Relaxed structures: Pm-3m PrHg(100) on Fd-3m ZnGa2O4(100)

5 cells of PrHg(100) on 2 of ZnGa2O4(100), with [02-1] along [001]; the film is strained by −2.7% and −2.7% in the plane and +4.7% along its normal. The learned potential PET-MAD placed the film on the substrate, for up to three pairs of terminations. DFT then relaxed up to 6 Å on each side of the interface, with the rest of the substrate held and the rest of the film rigid, and the same atoms of each slab alone.

The interface (36 Ga, 20 Hg, 72 O, 20 Pr and 18 Zn atoms), relaxed in r2SCAN+rVV10:
166
Lattice="5.8848 5.8848 0 -5.8848 5.8848 0 0 0 48" pbc="T T F"
O 1.332 3.342 6.525
O 1.332 9.227 6.525
O -1.476 5.254 6.913
O 4.409 5.254 6.913
Ga -0.07 4.226 6.997
Ga -0.07 10.111 6.997
Zn 2.412 2.984 7.993
Zn 2.412 8.868 7.993
Ga -1.542 5.882 8.714
Ga 4.343 5.882 8.714
O -0.055 1.241 8.843
O -0.055 7.126 8.843
O 0.041 4.487 8.929
O -3.038 7.221 8.931
O 2.846 7.221 8.931
O 0.041 10.371 8.929
O -3.064 4.586 9.069
O 2.821 4.586 9.069
Ga -4.55 5.909 9.159
Ga 1.335 5.909 9.159
Zn -0.014 2.815 9.996
Zn -0.014 8.7 9.996
O -1.639 5.894 10.875
O 4.246 5.894 10.875
Ga -2.931 4.426 11.027
Ga 2.954 4.426 11.027
O -4.287 5.915 11.037
O 1.597 5.915 11.037
Ga -2.916 7.355 11.026
Ga 2.969 7.355 11.026
O -1.614 2.94 11.111
O 1.618 2.926 11.111
O -1.614 8.825 11.111
O 1.618 8.811 11.111
Zn -0.081 5.884 12.071
Zn 5.804 5.884 12.071
O -2.942 4.279 13.006
O 2.942 4.279 13.006
O -2.942 7.49 13.006
O 2.942 7.49 13.006
Ga -1.471 2.942 13.101
Ga 1.471 2.942 13.101
Ga -1.471 8.827 13.101
Ga 1.471 8.827 13.101
O 0 1.605 13.196
O 0 4.279 13.196
O 0 7.49 13.196
O 0 10.164 13.196
Zn -2.942 5.885 14.141
Zn 2.942 5.885 14.141
O -1.337 2.942 15.087
O 1.337 2.942 15.087
O -1.337 8.827 15.087
O 1.337 8.827 15.087
Ga 0 1.471 15.182
Ga 0 4.414 15.182
Ga 0 7.356 15.182
Ga 0 10.298 15.182
O -4.548 5.885 15.276
O -1.337 5.885 15.276
O 1.337 5.885 15.276
O 4.548 5.885 15.276
Zn -2.942 2.942 16.222
Zn 2.942 2.942 16.222
O 0 1.337 17.167
O 0 4.548 17.167
O 0 7.222 17.167
O 0 10.433 17.167
Ga -4.414 5.885 17.262
Ga -1.471 5.885 17.262
Ga 1.471 5.885 17.262
Ga 4.414 5.885 17.262
O -2.942 4.548 17.357
O 2.942 4.548 17.357
O -2.942 7.222 17.357
O 2.942 7.222 17.357
Zn 0 2.942 18.302
Zn 0 8.827 18.302
O -4.279 5.885 19.248
O -1.605 5.885 19.248
O 1.605 5.885 19.248
O 4.279 5.885 19.248
Ga -2.942 4.414 19.343
Ga 2.942 4.414 19.343
Ga -2.942 7.356 19.343
Ga 2.942 7.356 19.343
O -1.605 2.942 19.438
O 1.605 2.942 19.438
O -1.605 8.827 19.438
O 1.606 8.827 19.438
Zn -0.001 5.835 20.366
Zn -0.005 11.71 20.375
O -2.944 4.254 21.327
O 2.94 4.302 21.347
O -2.943 7.503 21.308
O 2.943 7.482 21.341
O -0.014 1.593 21.435
Ga -1.468 2.94 21.427
Ga 1.475 2.951 21.406
O -0.01 7.48 21.437
Ga 1.465 8.819 21.419
Ga -1.476 8.861 21.42
O 0.007 4.258 21.539
O -0.001 10.143 21.561
Zn -3.025 5.884 22.406
Zn 2.907 5.904 22.549
Ga 0.034 1.353 23.337
Ga -0.062 7.243 23.33
O -1.271 2.85 23.447
O 1.347 2.869 23.376
O -1.325 8.731 23.392
O 1.324 8.742 23.413
O -1.365 5.786 23.502
Ga 0.091 4.382 23.572
O -4.587 5.877 23.556
Ga 0.074 10.266 23.649
O 1.264 5.934 23.683
O 4.547 5.887 23.706
Zn -2.945 3.023 24.499
Zn -2.865 8.709 24.581
Ga -2.062 5.348 25.303
O -0.016 10.086 25.544
O -0.112 4.491 25.559
O -1.447 7.046 25.871
Pr 4.116 5.606 26.058
O 2.814 7.758 26.137
Ga 1.711 3.859 26.34
Pr 0.717 6.618 26.712
Pr -1.028 2.942 27.19
Pr 1.492 9.974 27.195
Pr -2.928 7.484 27.617
Hg 0.074 0.444 28.854
Hg 1.388 4.212 29.068
Hg -1.795 5.108 29.282
Hg -0.56 8.71 29.259
Hg 2.787 7.598 29.455
Pr 3.931 5.082 30.916
Pr -0.657 2.76 31.217
Pr 0.431 6.398 31.184
Pr 1.665 10.088 31.158
Pr -3.117 7.646 31.28
Hg 0.462 0.515 33.139
Hg 1.638 4.046 33.139
Hg -1.892 5.223 33.139
Hg 2.815 7.576 33.139
Hg -0.716 8.753 33.139
Pr -0.716 2.869 35.142
Pr 3.992 5.223 35.142
Pr 0.461 6.399 35.142
Pr -3.069 7.576 35.142
Pr 1.638 9.93 35.142
Hg 0.469 0.516 37.224
Hg 1.646 4.046 37.224
Hg -1.885 5.223 37.224
Hg 2.823 7.577 37.224
Hg -0.708 8.754 37.224
Pr -0.71 2.861 39.276
Pr 3.998 5.215 39.276
Pr 0.467 6.392 39.276
Pr -3.064 7.569 39.276
Pr 1.644 9.923 39.276
Hg 0.467 0.505 41.176
Hg 1.644 4.036 41.176
Hg -1.887 5.213 41.176
Hg 2.821 7.567 41.176
Hg -0.71 8.744 41.176

The strained slab of Pm-3m PrHg(100) alone (20 Hg and 20 Pr atoms), relaxed in r2SCAN+rVV10:
40
Lattice="5.8848 5.8848 0 -5.8848 5.8848 0 0 0 28" pbc="T T F"
Pr -0.748 2.885 7.338
Pr 3.959 5.239 7.338
Pr 0.429 6.416 7.338
Pr -3.102 7.593 7.338
Pr 1.606 9.947 7.338
Hg 0.429 0.532 9.111
Hg 1.605 4.062 9.111
Hg -1.925 5.239 9.111
Hg 2.782 7.593 9.111
Hg -0.749 8.77 9.111
Pr -0.749 2.886 11.117
Pr 3.959 5.24 11.117
Pr 0.428 6.417 11.117
Pr -3.103 7.594 11.117
Pr 1.605 9.948 11.117
Hg 0.428 0.532 13.052
Hg 1.605 4.063 13.052
Hg -1.926 5.24 13.052
Hg 2.782 7.594 13.052
Hg -0.749 8.771 13.052
Pr -0.749 2.886 15.054
Pr 3.959 5.24 15.054
Pr 0.428 6.417 15.054
Pr -3.103 7.594 15.054
Pr 1.605 9.948 15.054
Hg 0.436 0.533 17.136
Hg 1.613 4.064 17.136
Hg -1.918 5.241 17.136
Hg 2.789 7.595 17.136
Hg -0.741 8.772 17.136
Pr -0.744 2.879 19.188
Pr 3.964 5.233 19.188
Pr 0.433 6.41 19.188
Pr -3.098 7.587 19.188
Pr 1.61 9.941 19.188
Hg 0.434 0.523 21.089
Hg 1.611 4.054 21.089
Hg -1.92 5.231 21.089
Hg 2.787 7.585 21.089
Hg -0.743 8.762 21.089

The interface (36 Ga, 20 Hg, 72 O, 20 Pr and 18 Zn atoms), relaxed in r2SCAN+rVV10:
166
Lattice="5.8848 5.8848 0 -5.8848 5.8848 0 0 0 48" pbc="T T F"
O 1.43 2.676 6.523
O -1.661 3.878 6.542
O 1.43 8.561 6.523
O -1.661 9.763 6.542
Ga -0.043 3.439 6.886
Ga -0.043 9.323 6.886
Zn -2.963 2.997 7.579
Zn 2.922 2.997 7.579
O 0.058 4.543 8.632
O 0.058 10.428 8.632
O -0.057 1.24 8.681
O -0.058 7.125 8.681
Ga -1.454 5.833 8.829
Ga 4.431 5.833 8.829
O -2.935 7.192 8.805
O 2.95 7.193 8.805
O -2.989 4.616 8.887
O 2.896 4.616 8.887
Ga -4.465 5.943 8.883
Ga 1.42 5.943 8.883
Zn 0.006 2.873 9.81
Zn 0.006 8.758 9.81
O -4.28 5.912 10.817
O -1.612 5.873 10.788
O 1.605 5.912 10.817
O 4.273 5.873 10.788
Ga -2.922 7.365 10.841
Ga 2.963 7.365 10.841
O -1.606 2.945 10.935
O 1.61 2.937 10.939
Ga -2.958 4.418 10.86
Ga 2.927 4.418 10.86
O -1.606 8.83 10.935
O 1.61 8.822 10.939
Zn -0.013 5.886 11.924
Zn 5.872 5.886 11.924
O -2.942 4.279 12.836
O 2.942 4.279 12.836
O -2.942 7.49 12.836
O 2.942 7.49 12.836
Ga -1.471 2.942 12.931
Ga 1.471 2.942 12.931
Ga -1.471 8.827 12.931
Ga 1.471 8.827 12.931
O 0 1.605 13.026
O 0 4.279 13.026
O 0 7.49 13.026
O 0 10.164 13.026
Zn -2.942 5.885 13.972
Zn 2.942 5.885 13.972
O -1.337 2.942 14.917
O 1.337 2.942 14.917
O -1.337 8.827 14.917
O 1.337 8.827 14.917
Ga 0 1.471 15.012
Ga 0 4.414 15.012
Ga 0 7.356 15.012
Ga 0 10.298 15.012
O -4.548 5.885 15.107
O -1.337 5.885 15.107
O 1.337 5.885 15.107
O 4.548 5.885 15.107
Zn -2.942 2.942 16.052
Zn 2.942 2.942 16.052
O 0 1.337 16.998
O 0 4.548 16.998
O 0 7.222 16.998
O 0 10.433 16.998
Ga -4.414 5.885 17.093
Ga -1.471 5.885 17.093
Ga 1.471 5.885 17.093
Ga 4.414 5.885 17.093
O -2.942 4.548 17.188
O 2.942 4.548 17.188
O -2.942 7.222 17.188
O 2.942 7.222 17.188
Zn 0 2.942 18.133
Zn 0 8.827 18.133
O -4.279 5.885 19.078
O -1.605 5.885 19.078
O 1.605 5.885 19.078
O 4.279 5.885 19.078
Ga -2.942 4.414 19.173
Ga 2.942 4.414 19.173
Ga -2.942 7.356 19.173
Ga 2.942 7.356 19.173
O -1.605 2.942 19.268
O 1.605 2.942 19.268
O -1.605 8.827 19.268
O 1.606 8.827 19.268
Zn 0.002 0.041 20.231
Zn 0.001 5.91 20.17
Ga -1.448 2.877 21.247
Ga 1.429 2.879 21.24
O -2.927 4.273 21.168
O 2.933 4.277 21.169
O -2.928 7.495 21.179
O 2.932 7.482 21.173
Ga -1.466 8.869 21.222
Ga 1.478 8.855 21.241
O -0.012 1.626 21.315
O -0.012 4.302 21.273
O -0.002 7.508 21.322
O 0.001 10.191 21.361
Zn -2.948 5.875 22.328
Zn 3.005 5.881 22.328
Ga -0.047 4.526 23.146
O -1.309 3.029 23.248
O 1.268 3.046 23.236
O -1.3 8.839 23.218
O 1.332 8.838 23.213
Ga -0.028 7.362 23.255
Ga 0.062 10.405 23.343
O 1.321 5.868 23.447
O -1.322 5.933 23.527
O -4.525 5.961 23.477
O 4.494 5.8 23.621
Ga -0.063 1.544 23.956
Zn -2.983 8.741 24.061
Zn -2.92 3.02 24.274
Ga 1.134 6.554 25.369
O -2.884 4.49 25.614
Ga -4.662 5.445 25.604
O 2.836 7.365 25.568
O -2.605 8.627 25.901
Pr 4.065 5.249 25.997
Pr -1.793 6.46 26.248
O 1.668 4.929 26.286
Pr 1.081 2.578 26.843
Pr 2.486 8.914 27.352
Pr 1.36 5.774 28.434
Hg -0.249 8.354 28.85
Hg -4.486 5.786 28.988
Hg 4.291 6.857 28.981
Hg -1.081 4.161 29.169
Hg 2.825 3.188 29.484
Pr -1.996 6.567 31.011
Pr -0.796 10.452 31.106
Pr 0.378 2.129 31.224
Pr 2.503 9.016 31.208
Pr 1.565 5.54 31.557
Hg 2.696 3.21 33.237
Hg -0.835 4.387 33.237
Hg -4.366 5.564 33.237
Hg 3.873 6.741 33.237
Hg 0.342 7.918 33.237
Pr 0.342 2.033 35.239
Pr -3.189 3.21 35.239
Pr 1.519 5.564 35.239
Pr -2.012 6.741 35.239
Pr -0.835 10.272 35.239
Hg 2.703 3.211 37.322
Hg -0.828 4.388 37.322
Hg -4.359 5.565 37.322
Hg 3.88 6.742 37.322
Hg 0.349 7.919 37.322
Pr 0.347 2.026 39.374
Pr -3.184 3.203 39.374
Pr 1.524 5.557 39.374
Pr -2.007 6.734 39.374
Pr -0.83 10.265 39.374
Hg 2.701 3.201 41.275
Hg -0.83 4.378 41.275
Hg -4.361 5.555 41.275
Hg 3.878 6.732 41.275
Hg 0.347 7.909 41.275
